Relaxed crystal structures

TlAgI2 (I4/mcm), relaxed in HSE06:
{"group": "I4/mcm", "cell": {"a": 8.479, "c": 7.822}, "sites": [["Tl", "4a", 0, 0, 0.25], ["Ag", "4b", 0, 0.5, 0.25], ["I", "8h", 0.1777, 0.6777, 0]]}

AgInI2 (I4/mcm), relaxed in HSE06:
{"group": "I4/mcm", "cell": {"a": 8.453, "c": 7.706}, "sites": [["In", "4a", 0, 0, 0.25], ["Ag", "4b", 0, 0.5, 0.25], ["I", "8h", 0.1797, 0.6797, 0]]}

CuInI2 (I4/mcm), relaxed in HSE06:
{"group": "I4/mcm", "cell": {"a": 8.455, "c": 7.122}, "sites": [["In", "4a", 0, 0, 0.25], ["Cu", "4b", 0, 0.5, 0.25], ["I", "8h", 0.1662, 0.6662, 0]]}

ZrI3 (P-62m), relaxed in HSE06:
{"group": "P-62m", "cell": {"a": 7.982, "c": 6.71}, "sites": [["Zr", "2e", 0, 0, 0.2284], ["I", "3f", 0.3035, 0, 0], ["I", "3g", 0.7091, 0, 0.5]]}

ZrI2Br (Amm2), relaxed in HSE06:
{"group": "Amm2", "cell": {"a": 6.556, "b": 13.615, "c": 8.026}, "sites": [["Zr", "4c", 0.2335, 0, 0], ["I", "2a", 0, 0, 0.3036], ["I", "4d", 0, 0.1566, 0.8571], ["I", "2b", 0.5, 0, 0.7046], ["Br", "4e", 0.5, 0.1336, 0.1313]]}

LiInI2 (I4/mcm), relaxed in HSE06:
{"group": "I4/mcm", "cell": {"a": 8.488, "c": 7.429}, "sites": [["In", "4a", 0, 0, 0.25], ["Li", "4b", 0, 0.5, 0.25], ["I", "8h", 0.1731, 0.6731, 0]]}

ZrI2Br (C2/m), relaxed in HSE06:
{"group": "C2/m", "cell": {"a": 7.197, "b": 11.684, "c": 7.919, "beta": 106.74}, "sites": [["Zr", "4g", 0, 0.1344, 0], ["Br", "4i", 0.2256, 0, 0.2381], ["I", "8j", 0.2468, 0.3258, 0.2171]]}

ZrTeI2 (C2/m), relaxed in HSE06:
{"group": "C2/m", "cell": {"a": 22.67, "b": 4.082, "c": 7.249, "beta": 88.41}, "sites": [["Zr", "4i", 0.3311, 0, 0.9672], ["Te", "4i", 0.2278, 0, 0.2344], ["I", "4i", 0.8784, 0, 0.2188], ["I", "4i", 0.4297, 0, 0.7455]]}

TiTeI2 (C2/m), relaxed in HSE06:
{"group": "C2/m", "cell": {"a": 22.088, "b": 3.912, "c": 7.134, "beta": 88.32}, "sites": [["Ti", "4i", 0.3323, 0, 0.9733], ["Te", "4i", 0.227, 0, 0.2168], ["I", "4i", 0.8759, 0, 0.2219], ["I", "4i", 0.4273, 0, 0.7536]]}

HfI2Br (Amm2), relaxed in PBE0:
{"group": "Amm2", "cell": {"a": 6.5, "b": 13.639, "c": 8.038}, "sites": [["Hf", "4c", 0.233, 0, 0], ["I", "2a", 0, 0, 0.3022], ["I", "4d", 0, 0.1562, 0.8591], ["I", "2b", 0.5, 0, 0.7072], ["Br", "4e", 0.5, 0.1323, 0.1304]]}

HfI2Cl (Amm2), relaxed in HSE06:
{"group": "Amm2", "cell": {"a": 6.386, "b": 13.67, "c": 8.106}, "sites": [["Hf", "4c", 0.2374, 0, 0], ["I", "2a", 0, 0, 0.3007], ["I", "4d", 0, 0.158, 0.8674], ["I", "2b", 0.5, 0, 0.7056], ["Cl", "4e", 0.5, 0.1218, 0.1203]]}
